Relaxed point defects in Ru6Ti7W (R-3)

Each is one defect in a periodic cell, named by the atoms that it adds and removes. Nearby atoms may have rearranged, and its site needn't be the most stable one. Unless it was free, the lattice is the bulk crystal's, which may come from another functional.

One Ti vacancy (Ru24Ti27W4), relaxed in r2SCAN:
55
Lattice="5.7582 -3.3245 -7.1131 0 6.649 -7.1131 5.7582 3.3245 7.1131" pbc="T T T"
W 5.758 3.325 -11.627
Ru 6.577 0.931 -9.782
Ru 3.276 3.812 -9.782
Ru 7.421 5.23 -9.782
Ti 5.758 3.325 -8.896
Ru 4.107 1.401 -8.023
Ru 8.249 2.857 -8.023
Ru 4.918 5.716 -8.023
Ti 6.577 0.952 -7.119
Ti 3.294 3.801 -7.119
Ti 7.403 5.22 -7.119
Ru 4.939 -0.939 -6.246
W 5.758 3.325 -6.232
Ru 9.86 4.747 -6.246
Ru 2.475 6.166 -6.246
Ti 7.415 -1.404 -5.326
Ti 4.103 1.435 -5.34
Ti 8.222 2.836 -5.34
Ti 0.834 4.254 -5.326
Ti 4.949 5.702 -5.34
Ti 9.025 7.124 -5.326
Ru 6.589 0.934 -4.437
Ru 3.272 3.801 -4.437
Ru 7.413 5.239 -4.437
Ti 4.93 -0.936 -3.561
Ti 5.758 3.325 -3.555
Ti 9.862 4.738 -3.561
Ti 2.482 6.172 -3.561
Ti 9.096 0.465 -3.542
Ti 1.612 1.863 -3.542
Ti 6.565 7.645 -3.542
Ru 4.083 1.421 -2.676
Ru 8.245 2.825 -2.676
Ru 4.947 5.728 -2.676
Ti 2.422 -0.465 -1.811
Ti 6.569 0.946 -1.787
Ti 10.708 2.33 -1.811
Ti 3.292 3.811 -1.787
Ti 7.412 5.217 -1.787
Ti 4.144 8.109 -1.811
Ru 9.079 0.473 -0.885
Ru 1.628 1.874 -0.885
W 5.758 3.325 -0.879
Ru 6.567 7.626 -0.885
Ti 4.121 1.422 -0.008
Ti 8.224 2.858 -0.008
Ti 4.929 5.693 -0.008
Ru 6.584 0.941 0.898
Ru 3.281 3.801 0.898
Ru 7.409 5.231 0.898
Ti 5.758 3.325 1.83
Ru 4.113 1.427 2.664
Ru 8.224 2.848 2.664
Ru 4.938 5.698 2.664
W 5.758 3.325 7.092

One W vacancy (Ru24Ti28W3), relaxed in r2SCAN:
55
Lattice="5.7582 -3.3245 -7.1131 0 6.649 -7.1131 5.7582 3.3245 7.1131" pbc="T T T"
Ti 5.758 3.325 -14.172
Ru 6.575 0.95 -9.784
Ru 3.294 3.804 -9.784
Ru 7.406 5.219 -9.784
Ti 5.758 3.325 -8.946
Ru 4.108 1.425 -8.023
Ru 8.229 2.845 -8.023
Ru 4.938 5.704 -8.023
Ti 6.586 0.951 -7.11
Ti 3.289 3.795 -7.11
Ti 7.4 5.228 -7.11
Ru 4.941 -0.95 -6.22
W 5.758 3.325 -6.241
Ru 9.869 4.755 -6.22
Ru 2.464 6.169 -6.22
Ti 7.374 -1.458 -5.315
Ti 4.108 1.422 -5.333
Ti 8.231 2.847 -5.333
Ti 0.808 4.317 -5.315
Ti 4.936 5.705 -5.333
Ti 9.093 7.115 -5.315
Ru 6.577 0.926 -4.439
Ru 3.271 3.814 -4.439
Ru 7.426 5.233 -4.439
Ti 4.95 -0.993 -3.577
Ti 9.044 0.478 -3.558
Ti 1.65 1.903 -3.558
Ti 5.758 3.325 -3.562
Ti 9.901 4.783 -3.577
Ti 2.424 6.183 -3.577
Ti 6.581 7.593 -3.558
Ru 4.107 1.405 -2.682
Ru 8.246 2.854 -2.682
Ru 4.922 5.715 -2.682
Ti 2.47 -0.47 -1.781
Ti 6.58 0.947 -1.778
Ti 10.689 2.374 -1.781
Ti 3.288 3.802 -1.778
Ti 7.407 5.225 -1.778
Ti 4.116 8.07 -1.781
Ru 9.046 0.48 -0.869
Ru 1.651 1.9 -0.869
W 5.758 3.325 -0.889
Ru 6.578 7.594 -0.869
Ti 4.11 1.424 0
Ti 8.228 2.847 0
Ti 4.937 5.702 0
Ru 6.595 0.935 0.903
Ru 3.27 3.795 0.903
Ru 7.41 5.244 0.903
Ti 5.758 3.325 1.784
Ru 4.091 1.416 2.661
Ru 8.245 2.835 2.661
Ru 4.939 5.723 2.661
W 5.758 3.325 4.462

One Ru vacancy (Ru23Ti28W4), relaxed in r2SCAN:
55
Lattice="5.7582 -3.3245 -7.1131 0 6.649 -7.1131 5.7582 3.3245 7.1131" pbc="T T T"
W 5.756 3.321 -11.56
Ru 6.578 0.936 -9.768
Ru 3.278 3.812 -9.783
Ru 7.402 5.225 -9.784
Ti 5.758 3.326 -8.891
Ru 4.106 1.423 -8.008
Ru 8.228 2.836 -8.004
Ru 4.935 5.706 -8.017
Ti 5.744 -3.285 -7.101
Ti 6.561 0.909 -7.095
Ti 3.281 3.802 -7.11
Ti 7.402 5.222 -7.11
W 5.756 3.308 -6.226
Ru 9.861 4.75 -6.23
Ru 2.473 6.173 -6.23
Ti 4.125 1.378 -5.353
Ti 7.374 -1.41 -5.348
Ti 8.235 2.848 -5.337
Ti 0.825 4.269 -5.337
Ti 4.932 5.702 -5.339
Ti 9.056 7.15 -5.346
Ru 6.589 0.942 -4.437
Ru 3.286 3.796 -4.443
Ru 7.415 5.234 -4.443
Ti 4.931 -0.941 -3.6
Ti 9.044 0.475 -3.557
Ti 1.651 1.913 -3.556
Ti 5.759 3.323 -3.558
Ti 9.864 4.743 -3.562
Ti 2.476 6.174 -3.56
Ti 6.579 7.591 -3.553
Ru 4.115 1.415 -2.683
Ru 8.244 2.85 -2.664
Ru 4.935 5.708 -2.672
Ti 2.476 -0.477 -1.776
Ti 6.584 0.942 -1.774
Ti 3.289 3.8 -1.774
Ti 7.406 5.23 -1.776
Ti 4.108 8.067 -1.778
Ti 10.689 2.38 -1.735
Ru 9.033 0.473 -0.888
Ru 1.661 1.904 -0.887
W 5.774 3.321 -0.883
Ru 6.576 7.596 -0.879
Ti 4.114 1.416 0.001
Ti 8.265 2.842 0.012
Ti 4.932 5.707 0.004
Ru 6.583 0.94 0.894
Ru 3.28 3.802 0.894
Ru 7.417 5.228 0.897
Ti 5.759 3.327 1.781
Ru 4.097 1.421 2.66
Ru 8.225 2.849 2.668
Ru 4.937 5.711 2.673
W 5.749 3.335 4.459
